Relaxed surfaces of YCuZn4 (P-6m2)

Miller indices refer to the conventional cell with roughly a = 5.2 Å, c = 4.1 Å. A slab's termination, or an adsorbate's site, needn't be the most stable one. Unless it was free, the lattice is the bulk crystal's, which may come from another functional.

A (10-10) slab (4 Cu, 4 Y and 16 Zn atoms), relaxed in PBEsol with the first 12 atoms held:
24
Lattice="4.1275 0 0 0 5.1408 0 0 0 31.6241" pbc="T T F"
Zn 2.064 0 12.119
Y 0 2.57 12.102
Cu 0 0 13.586
Zn 2.064 1.27 14.319
Zn 2.064 3.87 14.319
Zn 0 2.57 15.07
Y 0 0 16.554
Zn 2.064 2.57 16.571
Cu 0 2.57 18.038
Zn 2.064 1.3 18.771
Zn 2.064 3.841 18.771
Zn 0 0 19.522
Zn 2.064 2.57 7.625
Y 0 0 7.773
Cu 0 2.57 9.127
Zn 2.064 1.289 9.854
Zn 2.064 3.852 9.854
Zn 0 0 10.675
Zn 2.064 0 21.045
Y 0 2.57 20.964
Cu 0 0 22.628
Zn 2.064 1.301 23.205
Zn 2.064 3.839 23.205
Zn 0 2.57 23.828

A (10-10) slab (4 Cu, 4 Y and 16 Zn atoms), relaxed in PBEsol with the first 12 atoms held:
24
Lattice="4.1275 0 0 0 5.1408 0 0 0 31.6413" pbc="T T F"
Cu 0 0 12.102
Zn 2.064 1.27 12.835
Zn 2.064 3.87 12.835
Zn 0 2.57 13.586
Y 0 0 15.07
Zn 2.064 2.57 15.087
Cu 0 2.57 16.554
Zn 2.064 1.3 17.287
Zn 2.064 3.841 17.287
Zn 0 0 18.038
Zn 2.064 0 19.539
Y 0 2.57 19.522
Cu 0 2.57 7.965
Zn 2.064 1.33 8.404
Zn 2.064 3.811 8.404
Zn 0 0 8.828
Zn 2.064 0 10.615
Y 0 2.57 10.65
Cu 0 0 20.959
Zn 2.064 1.262 21.741
Zn 2.064 3.878 21.741
Zn 0 2.57 22.501
Y 0 0 23.836
Zn 2.064 2.57 24.029

A (0001) slab (4 Cu, 4 Y and 16 Zn atoms), relaxed in PBEsol with the first 12 atoms held:
24
Lattice="5.1408 0 0 -2.5704 4.452 0 0 0 29.7463" pbc="T T F"
Y 0 0 11.778
Zn 2.57 1.484 11.778
Cu 0 2.968 11.778
Zn -1.27 2.235 13.841
Zn 1.27 2.235 13.841
Zn 0 4.435 13.841
Y 0 0 15.905
Zn 2.57 1.484 15.905
Cu 0 2.968 15.905
Zn -1.27 2.235 17.969
Zn 1.27 2.235 17.969
Zn 0 4.435 17.969
Zn 2.57 1.484 7.497
Cu 0 2.968 7.657
Y 0 0 7.791
Zn -1.279 2.23 9.7
Zn 1.279 2.23 9.7
Zn 0 4.445 9.7
Y 0 0 20.022
Zn 2.57 1.484 20.027
Cu 0 2.968 20.078
Zn 2.57 0.002 22.18
Zn 1.287 2.225 22.18
Zn 3.854 2.225 22.18

A (11-21) slab (10 Cu, 10 Y and 40 Zn atoms), relaxed in PBEsol with the first 14 atoms held:
60
Lattice="6.5927 0 0 -1.1596 13.1343 0 0 0 26.2095" pbc="T T F"
Zn 2.306 3.948 12.014
Zn 1.726 10.516 12.014
Zn 2.584 1.658 13.105
Zn 0.278 2.752 13.117
Cu 4.588 3.847 13.105
Y 0 6.036 13.105
Zn 3.296 6.025 13.092
Zn 2.004 8.225 13.105
Zn -0.302 9.319 13.117
Cu 4.009 10.414 13.105
Y -0.58 12.603 13.105
Zn 2.717 12.592 13.092
Zn 4.89 1.582 14.196
Zn 4.31 8.15 14.196
Zn 3.658 8.79 7.972
Zn 4.729 0.02 8.535
Zn 4.058 6.375 8.602
Zn 4.744 10.855 8.583
Zn 5.162 4.055 8.699
Zn 1.701 7.51 8.671
Zn 2.42 1.006 8.764
Cu -0.616 8.648 8.849
Y 1.509 10.813 8.841
Cu -0.052 2.04 8.882
Y 2.027 4.192 8.856
Zn -0.256 6.306 9.727
Zn -0.804 12.88 9.721
Zn 1.314 1.821 10.919
Y 4.576 1.813 10.936
Zn -0.027 4.024 10.912
Zn 4.28 5.146 10.92
Cu 1.98 6.206 10.911
Zn 0.751 8.395 10.901
Zn -0.594 10.6 10.879
Zn 3.698 11.707 10.891
Y 4.04 8.359 10.996
Cu 1.389 12.767 10.969
Y 2.538 3.694 15.21
Zn 2.859 0.436 15.314
Cu 0.568 1.454 15.293
Zn 5.885 3.652 15.313
Zn 4.599 5.837 15.312
Zn 2.286 6.967 15.296
Cu -0.003 8.017 15.252
Y 1.986 10.226 15.273
Zn 5.344 10.223 15.288
Zn 4.01 12.409 15.306
Zn 0.309 5.829 16.483
Zn -0.303 12.382 16.489
Cu 2.027 12.166 17.332
Y 5.155 1.352 17.368
Cu 2.649 5.669 17.369
Y 4.619 7.924 17.353
Zn 1.386 7.994 17.45
Zn 4.193 11.001 17.513
Zn 1.887 1.299 17.552
Zn 0.603 3.565 17.605
Zn 4.933 4.656 17.618
Zn 0.102 10.168 17.636
Zn 3.014 3.356 18.247

A (11-20) slab (10 Cu, 10 Y and 40 Zn atoms), relaxed in PBEsol:
60
Lattice="8.255 0 0 0 8.9041 0 0 0 28.1817" pbc="T T F"
Zn 2.064 6.376 7.826
Zn 2.064 2.495 7.89
Zn 4.162 7.526 8.799
Zn 8.221 7.526 8.799
Zn 2.064 0.025 8.981
Cu 0.014 1.427 9.088
Cu 4.113 1.427 9.088
Y 0.077 4.5 9.065
Y 4.05 4.5 9.065
Zn 6.191 0.092 9.205
Zn 6.191 2.455 9.92
Zn 6.191 6.596 10.048
Zn 2.064 2.182 10.348
Zn 2.064 6.698 10.343
Zn 4.157 2.926 11.537
Zn 8.225 2.926 11.537
Zn 2.064 4.456 11.522
Zn 6.191 4.475 11.475
Y 0.088 8.855 11.549
Y 4.04 8.855 11.549
Cu 4.143 5.921 11.568
Cu 8.24 5.921 11.568
Zn 6.191 2.141 12.739
Zn 6.191 6.718 12.696
Zn 2.064 2.213 12.886
Zn 2.064 6.626 12.85
Zn 6.191 8.892 14.036
Cu 0 1.465 14.091
Cu 4.128 1.465 14.091
Y 0 4.427 14.091
Y 4.128 4.427 14.091
Zn 0 7.376 14.091
Zn 4.128 7.376 14.091
Zn 2.064 8.892 14.145
Zn 6.191 2.213 15.296
Zn 6.191 6.626 15.331
Zn 2.064 2.141 15.443
Zn 2.064 6.718 15.486
Zn 0.03 2.926 16.644
Zn 4.098 2.926 16.644
Cu 0.015 5.921 16.613
Cu 4.112 5.921 16.613
Y 4.215 8.855 16.633
Y 8.167 8.855 16.633
Zn 2.064 4.475 16.707
Zn 6.191 4.456 16.66
Zn 6.191 2.182 17.834
Zn 6.191 6.698 17.839
Zn 2.064 6.596 18.134
Zn 2.064 2.455 18.262
Zn 2.064 0.092 18.977
Cu 4.142 1.427 19.093
Cu 8.241 1.427 19.093
Y 4.205 4.5 19.117
Y 8.178 4.5 19.117
Zn 6.191 0.025 19.2
Zn 0.034 7.526 19.382
Zn 4.093 7.526 19.382
Zn 6.191 2.495 20.292
Zn 6.191 6.376 20.355

A (20-21) slab (12 Cu, 12 Y and 48 Zn atoms), relaxed in PBEsol with the first 26 atoms held:
72
Lattice="9.7249 0 0 -2.7175 9.9159 0 0 0 27.0555" pbc="T T F"
Y 7.007 1.92 11.568
Y 5.649 6.878 11.568
Zn 2.145 0.588 12.222
Zn 0.786 5.546 12.222
Zn 3.897 2.416 12.541
Zn 3.225 4.866 12.541
Zn 2.538 7.374 12.541
Zn 1.866 9.824 12.541
Zn 8.072 4.877 12.563
Zn 6.713 9.835 12.563
Cu 5.649 4.213 12.875
Cu 4.29 9.171 12.875
Y 0.786 2.881 13.528
Y -0.573 7.839 13.528
Zn 5.649 1.548 14.181
Zn 4.29 6.506 14.181
Zn 3.209 0.88 14.523
Zn 8.088 0.868 14.5
Zn 7.4 3.376 14.5
Zn 1.851 5.838 14.523
Zn 6.729 5.826 14.5
Zn 6.042 8.334 14.5
Cu 0.786 0.215 14.834
Cu -0.573 5.173 14.834
Y 4.29 3.841 15.487
Y 2.931 8.799 15.487
Y 0.008 0.002 7.895
Zn 2.146 8.594 8.197
Zn 3.464 3.611 8.323
Zn 6.66 0.467 8.499
Zn 4.608 7.941 8.513
Zn 1.126 2.798 8.597
Zn -0.291 8.073 8.589
Zn 5.838 2.758 8.7
Zn 5.076 5.554 8.702
Cu 8.305 2.306 9.024
Cu 6.965 7.202 9.018
Y 3.474 0.922 9.6
Y 2.152 5.953 9.645
Zn 7.143 4.617 9.913
Zn 5.598 9.531 10.329
Zn -0.249 3.911 10.545
Zn -0.942 6.421 10.54
Zn 0.377 1.452 10.598
Zn 4.606 3.923 10.621
Zn -1.649 8.861 10.582
Zn 3.175 8.87 10.582
Cu 2.137 3.273 10.936
Cu 0.765 8.184 10.976
Zn -0.557 2.536 16.142
Zn -1.908 7.448 16.154
Zn 5.302 6.786 16.42
Zn 6.699 1.835 16.456
Zn 1.906 1.853 16.458
Zn 1.194 4.336 16.465
Zn 0.516 6.797 16.463
Zn -0.132 9.293 16.451
Cu 4.333 1.187 16.715
Cu 2.876 6.123 16.983
Y 7.811 4.785 17.459
Y 6.473 9.788 17.46
Zn 2.883 3.676 18.243
Zn 1.64 8.233 18.239
Zn 4.874 5.25 18.365
Zn 4.156 7.889 18.37
Zn 6.043 0.329 18.472
Zn 5.361 2.805 18.456
Cu 6.548 7.13 18.492
Cu 7.861 2.143 18.562
Zn 0.55 2.623 18.553
Zn -0.891 7.958 18.551
Y 2.993 0.825 19.118

A (10-11) slab (5 Cu, 5 Y and 20 Zn atoms), relaxed in PBEsol with the first 12 atoms held:
30
Lattice="5.1408 0 0 2.5704 6.071 0 0 0 29.918" pbc="T T F"
Zn 1.3 2.583 12.173
Zn 3.841 2.583 12.173
Y 5.141 5.612 12.179
Cu 2.57 4.524 13.187
Zn 5.141 0.932 13.704
Zn 5.141 3.436 14.196
Y 2.57 2.348 15.205
Zn 3.841 5.389 15.2
Zn 6.441 5.389 15.2
Cu 5.141 1.259 16.214
Zn 5.141 3.738 16.73
Zn 2.57 0.171 17.223
Zn 2.57 1.653 7.789
Zn 2.57 4.083 7.937
Zn 3.889 5.879 9.047
Zn 6.393 5.879 9.047
Y 5.141 2.904 9.2
Cu 2.57 1.661 10.264
Zn 2.57 4.199 10.622
Zn 5.141 0.629 11.136
Zn 1.274 2.154 18.248
Zn 3.867 2.154 18.248
Y 2.57 5.134 18.256
Cu 5.141 4.037 19.321
Zn 2.57 0.45 19.655
Zn 2.57 2.975 20.434
Y 5.141 1.805 21.143
Zn 3.832 4.977 21.322
Zn 6.45 4.977 21.322
Cu 2.57 0.909 21.992

A (21-31) slab (7 Cu, 7 Y and 28 Zn atoms), relaxed in PBEsol with the first 14 atoms held:
42
Lattice="6.5927 0 0 3.1639 9.1958 0 0 0 25.691" pbc="T T F"
Cu 3.164 6.322 11.289
Zn 7.474 5.255 11.536
Zn 5.168 4.195 11.808
Zn 3.876 2.06 12.343
Y 7.173 2.069 12.328
Zn 5.447 6.679 12.325
Cu 5.748 9.138 12.847
Zn 3.465 8.071 13.095
Zn 7.752 7.012 13.366
Zn 4.867 0.299 13.883
Y 3.164 4.885 13.886
Zn 6.46 4.877 13.901
Cu 5.168 2.758 14.405
Zn 2.886 1.691 14.653
Zn 5.7 2.896 7.75
Y 2.572 2.854 7.853
Zn 7.286 7.405 7.996
Cu 4.509 0.662 8.293
Zn 5.379 8.856 8.253
Zn 3.118 7.79 8.523
Zn 6.874 1.056 9.118
Zn 1.926 5.583 9.076
Y 5.132 5.628 9.229
Cu 7.151 3.521 9.739
Zn 4.888 2.397 10.067
Zn 2.567 1.322 10.281
Zn 2.865 3.881 10.733
Zn 4.453 8.399 10.737
Y 7.805 8.481 10.834
Zn 0.598 0.631 14.933
Y 5.78 7.703 15.372
Zn 9.056 7.651 15.386
Zn 7.434 3.099 15.485
Cu 7.747 5.512 16.058
Zn 5.429 4.465 16.305
Zn 3.044 3.471 16.672
Y 5.142 1.307 16.886
Zn 3.476 5.923 16.921
Zn 2.038 1.157 17.076
Cu 3.794 8.372 17.363
Zn 8.009 7.537 17.655
Zn 5.71 6.567 17.901

A (30-31) slab (8 Cu, 8 Y and 32 Zn atoms), relaxed in PBEsol with the first 18 atoms held:
48
Lattice="5.1408 0 0 2.5704 13.1586 0 0 0 25.7575" pbc="T T F"
Zn 5.141 2.88 11.125
Zn 1.3 5.076 11.117
Zn 3.841 5.076 11.117
Cu 2.57 7.266 11.125
Y 5.141 11.652 11.125
Zn 5.141 0.43 11.839
Y 2.57 2.378 12.522
Zn 5.141 6.764 12.522
Zn 3.841 8.96 12.513
Zn 6.441 8.96 12.513
Cu 2.57 11.15 12.522
Zn 5.141 4.314 13.236
Cu 5.141 1.876 13.918
Y 2.57 6.262 13.918
Zn 5.141 10.648 13.918
Zn 3.841 12.844 13.91
Zn 6.441 12.844 13.91
Zn 5.141 8.198 14.632
Zn 2.573 2.006 7.741
Zn 2.571 8.151 8.282
Zn 3.931 10.297 8.371
Zn 6.356 10.3 8.369
Y 5.141 4.022 8.478
Cu 5.142 12.544 8.521
Zn 2.571 5.805 8.951
Zn 2.573 12.223 9.362
Cu 2.57 3.41 9.747
Zn 1.294 1.186 9.751
Zn 3.849 1.186 9.75
Y 5.141 7.712 9.751
Zn 2.57 9.722 10.46
Zn 2.572 1.386 15.318
Zn 1.285 3.575 15.292
Zn 3.854 3.576 15.291
Cu 5.14 5.777 15.312
Y 2.571 10.127 15.27
Zn 5.139 12.024 15.974
Y 5.141 0.967 16.715
Zn 2.568 5.282 16.785
Zn 3.857 7.429 16.758
Zn 6.42 7.426 16.759
Cu 5.141 9.593 16.901
Zn 2.566 2.858 17.543
Cu 2.572 0.464 17.868
Y 5.137 4.589 17.867
Zn 2.565 9.261 17.963
Zn 3.814 11.511 18.048
Zn 6.465 11.51 18.047

A (21-30) slab (7 Cu, 7 Y and 28 Zn atoms), relaxed in PBEsol with the first 15 atoms held:
42
Lattice="4.1275 0 0 0 13.6012 0 0 0 26.5311" pbc="T T F"
Cu 0 11.658 11.589
Zn 2.064 3.395 11.886
Zn 2.064 10.218 11.867
Zn 0 8.744 12.15
Y 0 5.829 12.711
Zn 2.064 12.618 12.698
Cu 0 2.915 13.272
Zn 2.064 1.474 13.549
Zn 2.064 8.252 13.569
Zn 0 0 13.833
Zn 2.064 3.875 14.381
Y 0 10.687 14.394
Cu 0 7.772 14.955
Zn 2.064 6.332 15.232
Zn 2.064 13.11 15.251
Y 0 5.115 7.906
Zn 2.064 11.269 7.858
Cu 0 1.987 8.468
Zn 2.064 7.417 8.502
Zn 0 12.714 8.596
Zn 2.064 0.682 8.699
Zn 2.064 3.182 8.967
Y 0 9.718 9.348
Cu 0 6.901 9.993
Zn 2.064 5.395 10.221
Zn 2.064 12.209 10.225
Zn 0 3.831 10.498
Zn 2.064 7.778 11.046
Y 0 0.925 11.055
Zn 0 4.821 15.516
Y 0 1.899 15.98
Zn 2.064 8.791 15.993
Zn 2.064 11.189 16.804
Cu 0 12.586 16.788
Zn 2.064 4.624 17.117
Zn 0 9.893 17.413
Zn 2.064 0.01 17.743
Y 0 6.835 17.66
Cu 0 3.755 18.063
Zn 2.064 2.482 18.398
Zn 2.064 8.892 18.519
Zn 0 1.037 18.697

A (11-22) slab (7 Cu, 7 Y and 28 Zn atoms), relaxed in PBEsol:
42
Lattice="6.5927 0 0 0 8.9041 0 0 0 26.5461" pbc="T T F"
Zn 2.493 6.648 7.862
Zn 4.671 7.755 8.22
Zn 1.215 4.476 8.514
Cu 4.452 1.442 8.639
Y 4.657 4.554 8.633
Zn 0.249 6.679 9.098
Zn 0.199 2.321 9.168
Zn 2.583 2.869 9.894
Zn 5.953 0.023 10.022
Cu 2.478 5.878 10.203
Y 2.614 8.838 10.151
Zn 4.843 6.668 10.81
Zn 4.888 2.216 10.896
Cu 0.604 1.46 11.601
Zn 0.574 7.339 11.616
Y 0.575 4.387 11.734
Zn 3.881 4.44 11.659
Zn 2.843 2.199 12.475
Zn 2.91 6.658 12.5
Zn 5.168 2.936 13.273
Cu 5.168 5.936 13.273
Zn 1.872 8.898 13.273
Y 5.168 8.875 13.273
Zn 0.833 6.658 14.046
Zn 0.9 2.199 14.071
Y 3.169 4.387 14.812
Cu 3.139 1.46 14.946
Zn 6.455 4.44 14.887
Zn 3.17 7.339 14.931
Zn 5.449 2.216 15.65
Zn 5.494 6.668 15.736
Cu 1.266 5.878 16.343
Y 1.13 8.838 16.395
Zn 4.383 0.023 16.524
Zn 1.161 2.869 16.652
Zn 3.545 2.321 17.378
Zn 3.495 6.679 17.448
Cu 5.884 1.442 17.907
Y 5.68 4.554 17.913
Zn 2.528 4.476 18.032
Zn 5.665 7.755 18.326
Zn 1.251 6.648 18.684
